Relaxed structures from a DFT study of Fe on Ga's site at the Ga core of the 30° Shockley partial in GaAs (F-43m)

They can include metastable forms and reference structures, such as a clean host or a free molecule. Learned potentials proposed many of the starting structures, and made any amorphous part.

The defect in the dipole's cell (As288FeGa287, net moment 5 μB), relaxed in r2SCAN:
576
Lattice="21.4436 -19.6645 0.9696 20.3312 19.6645 -0.8532 0 0 16.0337" pbc="T T T"
As 12.495 9.409 -0.36
Ga 28.724 10.217 -0.284
As 17.197 6.133 -0.183
As 24.154 6.121 -0.15
Ga 19.518 6.941 -0.151
Ga 26.462 6.934 -0.201
As 19.49 9.394 -0.163
As 26.427 9.386 -0.208
Ga 14.83 10.217 -0.233
Ga 21.807 10.207 -0.158
As 14.855 12.678 -0.205
As 21.917 2.851 -0.07
Ga 17.262 3.682 -0.118
Ga 24.224 3.67 -0.095
As 21.806 12.661 -0.122
Ga 17.188 13.488 -0.132
Ga 24.115 13.477 -0.15
As 24.137 15.932 -0.075
Ga 22.026 0.399 0.045
As 17.251 15.944 -0.047
Ga 19.582 16.778 -0.019
As 12.969 -0.457 0.142
Ga 15.215 0.414 0.053
Ga 26.862 -2.856 0.237
Ga 12.988 -2.919 0.287
As 29.295 -6.935 0.401
As 31.641 -3.583 0.395
Ga 10.73 -6.306 0.47
Ga 31.623 -6.066 0.495
As 10.757 -3.896 0.476
As 8.393 -7.011 0.597
Ga 6.1 -2.9 0.72
Ga 33.996 -2.802 0.859
As 6.14 -0.426 0.86
Ga 3.901 0.444 0.967
As 41.223 -0.423 1.1
Ga 38.933 0.413 1.16
As 4.22 2.886 1.204
As 34.155 -0.356 1.278
Ga 6.581 3.688 1.267
As 6.637 6.146 1.369
Ga 34.503 3.745 1.488
As 34.529 6.189 1.533
Ga 8.982 6.932 1.557
Ga 11.329 10.256 1.617
As 11.428 2.81 1.683
As 32.197 3.032 1.668
As 13.69 6.131 1.721
Ga 29.921 6.986 1.686
As 29.895 9.429 1.697
As 9.583 -0.621 1.764
Ga 13.744 3.675 1.798
As 27.628 6.133 1.794
Ga 16.019 6.946 1.805
As 16.002 9.403 1.785
As 22.963 9.388 1.842
Ga 18.328 10.213 1.838
Ga 25.273 10.201 1.805
As 25.264 12.653 1.835
As 18.434 2.857 1.91
As 25.39 2.856 1.914
Ga 20.747 3.67 1.92
Ga 27.695 3.676 1.862
As 20.681 6.122 1.862
Ga 22.995 6.935 1.854
As 18.34 12.669 1.874
Ga 20.66 13.487 1.893
As 23.219 -0.42 2.048
As 30.042 -0.397 1.961
Ga 25.519 0.403 2.01
As 20.709 15.943 1.977
Ga 23.025 16.775 1.958
As 16.278 -0.415 2.113
Ga 11.766 0.396 2.075
Ga 18.576 0.408 2.07
As 18.729 -16.787 2.207
Ga 21.041 -15.957 2.176
As 21.045 -3.686 2.19
Ga 16.41 -2.868 2.217
Ga 23.357 -2.871 2.192
As 21.106 -13.502 2.251
Ga 16.498 -12.667 2.309
Ga 23.426 -12.684 2.261
As 16.502 -10.217 2.333
As 23.449 -10.227 2.289
Ga 18.811 -9.404 2.29
Ga 25.774 -9.413 2.332
As 18.79 -6.952 2.273
As 25.769 -6.956 2.306
Ga 21.101 -6.138 2.257
As 14.118 -3.704 2.307
As 28.054 -3.675 2.285
Ga 30.375 -2.812 2.322
Ga 14.156 -6.158 2.352
Ga 28.094 -6.132 2.377
Ga 9.557 -3.01 2.408
Ga 32.163 0.687 2.374
As 30.45 -10.256 2.484
Ga 11.877 -9.441 2.466
As 11.862 -6.998 2.495
As 32.794 -6.932 2.535
Ga 7.234 -6.201 2.615
As 7.251 -3.756 2.669
Ga 7.495 0.415 2.746
Ga 35.135 -6.144 2.757
As 35.189 -3.684 2.842
Ga 37.547 -2.888 2.936
As 2.832 -0.424 2.976
Ga 0.547 0.421 3.036
As 37.787 -0.435 3.146
Ga 35.504 0.369 3.241
As 7.796 2.829 3.259
As 35.613 2.857 3.455
Ga 10.17 3.588 3.609
As 10.164 6.073 3.594
Ga 33.369 6.981 3.557
As 12.495 9.407 3.649
Fe 31.081 3.785 3.679
As 31.058 6.196 3.681
Ga 12.493 6.932 3.699
Ga 28.738 10.223 3.719
As 14.928 2.854 3.845
As 17.191 6.126 3.826
Ga 26.468 6.944 3.801
As 19.492 9.393 3.844
As 26.434 9.397 3.798
Ga 14.827 10.222 3.776
As 14.846 12.685 3.805
As 21.919 2.853 3.934
As 28.853 2.852 3.862
Ga 17.255 3.672 3.895
Ga 24.222 3.67 3.91
As 24.161 6.124 3.855
Ga 19.514 6.938 3.858
Ga 21.809 10.209 3.851
As 21.817 12.666 3.884
Ga 17.179 13.489 3.881
Ga 24.131 13.486 3.857
As 24.181 15.946 3.93
Ga 22.062 0.402 4.043
Ga 28.895 0.377 3.983
As 17.234 15.944 3.973
Ga 19.561 16.776 3.994
As 19.767 -0.419 4.064
As 26.616 -0.431 4.06
Ga 15.058 0.41 4.087
As 22.184 -16.782 4.173
Ga 17.575 -15.962 4.229
Ga 24.512 -15.952 4.185
As 17.578 -3.691 4.217
As 24.529 -3.696 4.22
Ga 19.88 -2.87 4.185
As 12.733 -0.435 4.198
As 17.637 -13.503 4.297
As 24.584 -13.497 4.269
Ga 19.948 -12.684 4.263
Ga 26.916 -12.684 4.332
As 19.963 -10.227 4.292
Ga 22.28 -9.412 4.289
As 15.326 -6.966 4.34
As 22.264 -6.958 4.271
Ga 17.63 -6.144 4.279
Ga 24.584 -6.149 4.295
Ga 12.941 -2.884 4.299
Ga 26.846 -2.872 4.255
As 13.047 -10.245 4.436
As 26.95 -10.222 4.351
Ga 15.348 -9.416 4.351
As 29.298 -6.931 4.409
As 31.659 -3.581 4.4
Ga 29.285 -9.405 4.46
Ga 10.671 -6.142 4.487
Ga 31.629 -6.066 4.501
As 10.638 -3.662 4.5
As 8.384 -6.993 4.604
Ga 6.169 -2.902 4.722
As 6.416 -0.438 4.817
Ga 34.037 -2.837 4.852
Ga 4.09 0.417 4.938
Ga 32.244 0.676 4.863
As 41.151 -0.424 5.129
Ga 38.863 0.416 5.201
As 4.249 2.874 5.202
As 34.369 -0.42 5.27
Ga 6.597 3.678 5.26
As 6.647 6.14 5.365
Ga 34.507 3.754 5.48
As 34.533 6.195 5.542
As 32.211 3.004 5.648
Ga 8.987 6.932 5.558
Ga 11.329 10.258 5.625
As 11.386 2.786 5.714
As 13.678 6.114 5.734
Ga 29.911 6.993 5.696
As 29.89 9.435 5.711
Ga 13.724 3.651 5.815
Ga 27.665 3.678 5.834
As 27.62 6.135 5.799
Ga 16.011 6.937 5.813
As 15.998 9.395 5.79
Ga 18.326 10.208 5.845
Ga 25.271 10.197 5.813
As 25.258 12.647 5.85
As 30.237 -0.347 5.945
As 18.44 2.857 5.916
As 25.37 2.852 5.924
Ga 20.751 3.67 5.927
As 20.683 6.122 5.869
Ga 22.995 6.933 5.858
As 22.962 9.386 5.851
As 18.343 12.664 5.878
Ga 20.663 13.486 5.896
Ga 18.595 0.408 6.041
As 20.717 15.943 5.974
Ga 23.032 16.781 5.951
As 16.303 -0.421 6.06
As 23.19 -0.425 6.077
Ga 25.479 0.399 6.051
As 18.714 -16.786 6.219
Ga 21.031 -15.954 6.187
As 21.04 -3.688 6.205
Ga 16.412 -2.873 6.21
Ga 23.351 -2.875 6.205
As 21.101 -13.499 6.261
Ga 16.502 -12.666 6.317
Ga 23.421 -12.676 6.271
As 16.503 -10.217 6.348
As 23.45 -10.221 6.298
Ga 18.811 -9.404 6.302
Ga 25.777 -9.406 6.343
As 18.787 -6.952 6.288
As 25.776 -6.948 6.315
Ga 14.161 -6.162 6.345
Ga 21.098 -6.141 6.269
As 14.12 -3.709 6.285
As 28.077 -3.658 6.29
Ga 30.404 -2.78 6.32
Ga 11.626 0.385 6.272
Ga 11.875 -9.446 6.439
As 11.865 -7.004 6.436
Ga 28.105 -6.119 6.385
As 30.451 -10.257 6.49
As 32.79 -6.931 6.546
Ga 7.228 -6.213 6.634
Ga 9.523 -3.008 6.625
As 7.225 -3.773 6.715
Ga 35.13 -6.143 6.775
As 35.174 -3.683 6.875
As 2.87 -0.416 6.914
Ga 7.351 0.436 6.947
Ga 37.527 -2.876 6.957
Ga 0.58 0.422 6.992
As 37.703 -0.416 7.201
As 9.516 -0.614 7.255
Ga 35.406 0.445 7.332
As 7.759 2.855 7.288
As 35.598 2.901 7.477
Ga 10.149 3.605 7.63
As 10.155 6.084 7.605
Ga 33.37 6.993 7.566
Ga 31.083 3.737 7.691
As 31.067 6.187 7.68
Ga 12.489 6.935 7.708
As 12.495 9.408 7.656
Ga 28.723 10.219 7.728
As 28.813 2.887 7.845
As 17.196 6.133 7.833
Ga 26.459 6.934 7.811
As 26.426 9.386 7.807
Ga 14.83 10.217 7.783
As 14.855 12.677 7.809
Ga 28.999 0.443 7.913
As 21.911 2.85 7.947
As 14.948 2.852 7.852
Ga 17.262 3.682 7.899
Ga 24.215 3.669 7.922
As 24.152 6.121 7.865
Ga 19.517 6.941 7.866
As 19.49 9.394 7.853
Ga 21.806 10.207 7.859
As 21.806 12.662 7.894
Ga 17.187 13.488 7.884
Ga 24.115 13.478 7.866
As 24.137 15.932 7.941
As 26.699 -0.409 8.035
As 17.251 15.944 7.969
Ga 19.582 16.778 7.997
As 19.723 -0.417 8.083
Ga 15.215 0.414 8.07
Ga 22.025 0.398 8.064
As 22.192 -16.783 8.171
Ga 17.578 -15.957 8.244
Ga 24.521 -15.954 8.182
As 17.562 -3.686 8.228
As 24.542 -3.685 8.226
Ga 19.866 -2.868 8.195
As 12.97 -0.457 8.159
As 17.637 -13.501 8.309
As 24.588 -13.499 8.268
Ga 19.948 -12.682 8.275
Ga 26.922 -12.694 8.334
As 19.967 -10.226 8.301
Ga 22.283 -9.409 8.3
As 22.271 -6.955 8.279
Ga 17.619 -6.139 8.29
Ga 24.592 -6.14 8.302
Ga 12.988 -2.918 8.304
Ga 26.861 -2.857 8.255
As 13.027 -10.22 8.445
As 26.951 -10.23 8.358
Ga 15.335 -9.41 8.36
As 15.312 -6.959 8.352
As 29.294 -6.936 8.419
As 31.643 -3.585 8.413
Ga 29.284 -9.41 8.467
Ga 10.729 -6.306 8.486
Ga 31.623 -6.067 8.512
As 10.757 -3.896 8.493
As 8.392 -7.01 8.611
Ga 6.1 -2.899 8.737
Ga 34 -2.807 8.877
As 6.14 -0.425 8.876
Ga 3.901 0.444 8.983
As 41.223 -0.423 9.116
Ga 38.933 0.412 9.175
As 4.22 2.886 9.22
As 34.161 -0.365 9.295
Ga 6.581 3.688 9.284
As 6.637 6.146 9.386
Ga 34.489 3.749 9.52
As 34.525 6.19 9.551
Ga 8.982 6.931 9.573
Ga 11.329 10.255 9.634
As 11.428 2.81 9.699
As 32.191 2.994 9.699
As 13.69 6.131 9.738
Ga 29.907 7 9.69
As 29.89 9.438 9.712
As 9.583 -0.621 9.78
Ga 13.744 3.675 9.815
As 27.621 6.135 9.808
Ga 16.018 6.947 9.822
As 16.002 9.403 9.801
Ga 25.272 10.202 9.821
As 18.432 2.857 9.928
As 25.381 2.856 9.93
Ga 20.745 3.67 9.939
Ga 27.677 3.679 9.87
As 20.68 6.123 9.879
Ga 22.993 6.935 9.87
As 22.962 9.388 9.859
Ga 18.328 10.213 9.855
As 18.34 12.669 9.891
As 25.263 12.653 9.852
Ga 20.66 13.487 9.91
As 30.04 -0.408 9.971
Ga 25.52 0.403 10.028
As 20.709 15.943 9.993
Ga 23.025 16.775 9.975
As 16.277 -0.416 10.131
As 23.22 -0.42 10.066
Ga 11.766 0.396 10.092
Ga 18.576 0.408 10.087
As 18.729 -16.789 10.222
Ga 21.041 -15.957 10.191
As 21.044 -3.686 10.207
Ga 16.41 -2.868 10.234
Ga 23.357 -2.871 10.209
As 21.106 -13.502 10.268
Ga 16.497 -12.67 10.328
Ga 23.426 -12.684 10.278
As 23.449 -10.228 10.306
Ga 18.81 -9.406 10.307
Ga 25.774 -9.414 10.349
As 18.789 -6.953 10.29
As 25.767 -6.957 10.323
Ga 21.101 -6.139 10.274
As 14.117 -3.704 10.324
As 28.052 -3.679 10.302
Ga 30.373 -2.82 10.339
As 16.501 -10.22 10.351
Ga 14.156 -6.158 10.369
Ga 28.093 -6.135 10.395
Ga 9.556 -3.01 10.424
Ga 32.168 0.652 10.392
As 30.45 -10.257 10.501
Ga 11.876 -9.44 10.482
As 11.861 -6.998 10.512
As 32.793 -6.934 10.552
Ga 7.234 -6.202 10.629
As 7.25 -3.756 10.686
Ga 35.136 -6.15 10.773
Ga 7.494 0.415 10.764
As 35.191 -3.693 10.858
Ga 37.546 -2.889 10.953
As 2.832 -0.424 10.992
Ga 0.548 0.421 11.053
As 37.789 -0.436 11.163
Ga 35.507 0.367 11.259
As 7.796 2.829 11.276
As 35.62 2.856 11.472
Ga 10.17 3.588 11.625
As 10.164 6.073 11.611
Ga 33.378 6.989 11.577
Ga 31.081 3.85 11.706
As 31.049 6.264 11.697
Ga 12.493 6.932 11.716
As 12.495 9.407 11.666
Ga 28.735 10.227 11.736
As 17.19 6.126 11.843
Ga 26.465 6.947 11.819
As 26.432 9.399 11.815
Ga 14.827 10.221 11.793
As 14.847 12.684 11.823
As 14.927 2.854 11.863
As 28.84 2.863 11.861
Ga 17.253 3.672 11.912
Ga 24.22 3.671 11.929
As 24.159 6.125 11.872
Ga 19.513 6.938 11.876
As 19.491 9.393 11.861
Ga 21.809 10.209 11.868
As 21.817 12.667 11.901
Ga 17.179 13.488 11.898
Ga 24.131 13.487 11.874
As 24.18 15.947 11.947
Ga 28.913 0.382 11.998
As 21.918 2.853 11.952
As 17.234 15.944 11.99
Ga 19.561 16.775 12.012
As 19.768 -0.418 12.081
As 26.628 -0.421 12.075
Ga 15.057 0.41 12.104
Ga 22.062 0.403 12.06
As 22.185 -16.782 12.188
Ga 17.58 -15.962 12.245
Ga 24.513 -15.951 12.201
As 17.579 -3.69 12.234
As 24.532 -3.692 12.237
Ga 19.88 -2.869 12.202
As 12.732 -0.436 12.215
As 17.64 -13.504 12.314
As 24.584 -13.497 12.285
Ga 19.949 -12.683 12.28
Ga 26.916 -12.684 12.349
As 19.965 -10.226 12.308
Ga 22.281 -9.411 12.306
As 22.266 -6.956 12.288
Ga 17.631 -6.142 12.296
Ga 24.586 -6.145 12.312
Ga 12.941 -2.885 12.316
Ga 26.849 -2.866 12.271
As 26.951 -10.222 12.368
Ga 15.348 -9.412 12.368
As 15.328 -6.963 12.357
As 29.299 -6.933 12.426
As 31.66 -3.583 12.417
As 13.048 -10.24 12.454
Ga 29.285 -9.406 12.477
Ga 10.671 -6.142 12.504
Ga 31.63 -6.066 12.517
As 10.637 -3.662 12.517
As 8.383 -6.99 12.62
Ga 6.169 -2.903 12.739
As 6.415 -0.438 12.835
Ga 34.04 -2.845 12.868
Ga 32.255 0.648 12.876
Ga 4.089 0.417 12.955
As 41.152 -0.425 13.146
Ga 38.865 0.415 13.219
As 4.249 2.874 13.219
As 34.379 -0.431 13.289
Ga 6.596 3.678 13.277
As 6.647 6.14 13.382
Ga 34.514 3.754 13.494
As 32.232 2.974 13.644
As 34.535 6.194 13.559
Ga 8.987 6.932 13.575
Ga 11.329 10.258 13.642
As 11.385 2.786 13.731
Ga 29.903 7.008 13.728
As 29.889 9.444 13.73
Ga 13.723 3.651 13.832
As 13.677 6.114 13.751
As 27.618 6.139 13.818
Ga 16.01 6.937 13.831
As 15.998 9.396 13.808
Ga 25.271 10.197 13.832
As 18.439 2.857 13.933
As 25.377 2.856 13.939
Ga 20.751 3.67 13.946
Ga 27.673 3.683 13.85
As 20.683 6.122 13.886
Ga 22.995 6.933 13.876
As 22.962 9.386 13.868
Ga 18.326 10.208 13.862
As 25.257 12.647 13.866
As 18.343 12.664 13.895
Ga 20.663 13.486 13.914
As 30.243 -0.35 13.967
As 20.716 15.942 13.991
Ga 23.032 16.781 13.969
As 16.303 -0.421 14.077
As 23.194 -0.423 14.093
Ga 18.594 0.408 14.058
Ga 25.484 0.402 14.066
As 18.72 -16.787 14.234
Ga 21.035 -15.955 14.203
As 21.041 -3.687 14.222
Ga 16.412 -2.873 14.227
Ga 23.353 -2.872 14.222
As 21.102 -13.499 14.277
Ga 16.504 -12.666 14.333
Ga 23.421 -12.676 14.288
As 23.45 -10.22 14.314
Ga 18.811 -9.404 14.319
As 18.788 -6.952 14.305
As 25.776 -6.948 14.331
Ga 21.1 -6.139 14.286
As 14.12 -3.709 14.301
As 28.075 -3.659 14.306
Ga 30.4 -2.782 14.334
Ga 11.625 0.384 14.289
As 16.503 -10.216 14.364
Ga 25.776 -9.406 14.36
Ga 14.161 -6.161 14.362
Ga 28.104 -6.121 14.401
As 30.451 -10.257 14.507
Ga 11.877 -9.444 14.458
As 11.865 -7.003 14.453
As 32.79 -6.931 14.563
Ga 9.523 -3.009 14.642
Ga 7.228 -6.215 14.653
As 7.225 -3.774 14.733
Ga 35.13 -6.145 14.794
As 35.174 -3.686 14.895
As 2.87 -0.416 14.931
Ga 37.526 -2.878 14.974
Ga 0.58 0.422 15.009
Ga 7.35 0.436 14.964
As 37.706 -0.419 15.219
As 9.516 -0.615 15.272
Ga 35.411 0.443 15.349
As 7.758 2.855 15.305
As 35.61 2.9 15.484
Ga 10.148 3.605 15.648
As 10.155 6.084 15.622
Ga 33.372 6.992 15.583
Ga 31.095 3.73 15.679
As 31.07 6.183 15.693
Ga 12.489 6.935 15.725
Ga 29.002 0.445 15.933
As 14.948 2.852 15.869
As 28.821 2.888 15.86
As 19.724 -0.416 16.099
As 26.702 -0.408 16.052
As 22.192 -16.783 16.189
Ga 24.521 -15.954 16.199
As 17.562 -3.685 16.245
As 24.543 -3.684 16.243
Ga 19.867 -2.867 16.212
Ga 17.586 -15.956 16.259
As 17.64 -13.5 16.325
As 24.587 -13.499 16.285
Ga 19.95 -12.681 16.291
As 19.969 -10.225 16.317
Ga 22.284 -9.408 16.316
As 22.272 -6.953 16.296
Ga 17.62 -6.138 16.306
Ga 24.593 -6.139 16.319
Ga 26.921 -12.694 16.351
As 26.951 -10.23 16.374
Ga 15.336 -9.41 16.376
As 15.313 -6.958 16.368
As 13.028 -10.221 16.463
Ga 29.284 -9.409 16.484
